Relaxed surfaces of NbO2 (P42/mnm)

Miller indices refer to the conventional cell with roughly a = 5.0 Å, c = 2.9 Å. A slab's termination, or an adsorbate's site, needn't be the most stable one. Unless it was free, the lattice is the bulk crystal's, which may come from another functional.

A (110) slab with F added as an adsorbate (1 F, 18 Nb and 36 O atoms, net moment 2.5 μB), relaxed in r2SCAN with the first 33 atoms held:
55
Lattice="2.8947 6.9865 0 -8.6841 0 0 0 0 24.7388" pbc="T T F"
O -5.789 0 6.305
O -2.895 0 6.305
O 0 0 6.305
O -7.237 2.07 7.397
O -4.342 2.07 7.397
O -1.447 2.07 7.397
O -4.342 4.916 7.397
O -1.447 4.916 7.397
O 1.447 4.916 7.397
Nb -7.237 0 7.506
Nb -4.342 0 7.506
Nb -1.447 0 7.506
Nb -5.789 3.493 7.745
Nb -2.895 3.493 7.745
Nb 0 3.493 7.745
O -5.789 0 9.008
O -2.895 0 9.008
O 0 0 9.008
O -5.789 3.493 9.604
O -2.895 3.493 9.604
O 0 3.493 9.604
Nb -5.789 0 11.119
Nb -2.895 0 11.119
Nb 0 0 11.119
O -7.237 1.49 11.119
O -4.342 1.49 11.119
O -1.447 1.49 11.119
Nb -4.342 3.493 11.119
Nb -1.447 3.493 11.119
Nb 1.447 3.493 11.119
O -4.342 5.496 11.119
O -1.447 5.496 11.119
O 1.447 5.496 11.119
O -5.795 3.474 12.636
O -2.889 3.512 12.636
O 0 3.493 12.623
O -5.789 0 13.183
O -2.912 0.039 13.176
O -5.772 6.947 13.176
Nb -5.93 3.452 14.497
Nb -2.754 3.535 14.497
O -7.214 1.959 14.632
O -1.492 2.017 14.622
Nb 0 3.493 14.628
O -1.47 5.027 14.632
O 1.492 4.969 14.622
Nb -1.447 0 14.652
Nb -4.341 0.113 14.675
Nb -4.343 6.873 14.675
O -4.333 2.181 14.792
O -4.351 4.806 14.792
O -5.789 0 15.868
O -2.893 0.025 15.859
O -5.791 6.961 15.859
F 0 3.493 16.541

A (110) slab (18 Nb and 36 O atoms, net moment 2 μB), relaxed in r2SCAN with the first 33 atoms held:
54
Lattice="2.8947 6.9865 0 -8.6841 0 0 0 0 24.7388" pbc="T T F"
O -5.789 0 6.305
O -2.895 0 6.305
O 0 0 6.305
O -7.237 2.07 7.397
O -4.342 2.07 7.397
O -1.447 2.07 7.397
O -4.342 4.916 7.397
O -1.447 4.916 7.397
O 1.447 4.916 7.397
Nb -7.237 0 7.506
Nb -4.342 0 7.506
Nb -1.447 0 7.506
Nb -5.789 3.493 7.745
Nb -2.895 3.493 7.745
Nb 0 3.493 7.745
O -5.789 0 9.008
O -2.895 0 9.008
O 0 0 9.008
O -5.789 3.493 9.604
O -2.895 3.493 9.604
O 0 3.493 9.604
Nb -5.789 0 11.119
Nb -2.895 0 11.119
Nb 0 0 11.119
O -7.237 1.49 11.119
O -4.342 1.49 11.119
O -1.447 1.49 11.119
Nb -4.342 3.493 11.119
Nb -1.447 3.493 11.119
Nb 1.447 3.493 11.119
O -4.342 5.496 11.119
O -1.447 5.496 11.119
O 1.447 5.496 11.119
O -5.808 3.487 12.649
O -2.876 3.5 12.649
O 0 3.493 12.63
O -5.789 0 13.215
O -2.896 0.033 13.221
O -5.788 6.953 13.221
Nb -5.926 3.455 14.509
Nb -2.758 3.532 14.509
Nb 0 3.493 14.498
Nb -1.447 0 14.723
Nb -4.34 0.111 14.702
Nb -4.344 6.875 14.702
O -7.251 1.978 14.753
O -1.451 2.036 14.768
O -4.333 2.183 14.805
O -4.351 4.803 14.805
O -1.433 5.009 14.753
O 1.451 4.951 14.768
O -5.789 0 15.902
O -2.904 0.055 15.919
O -5.78 6.932 15.919
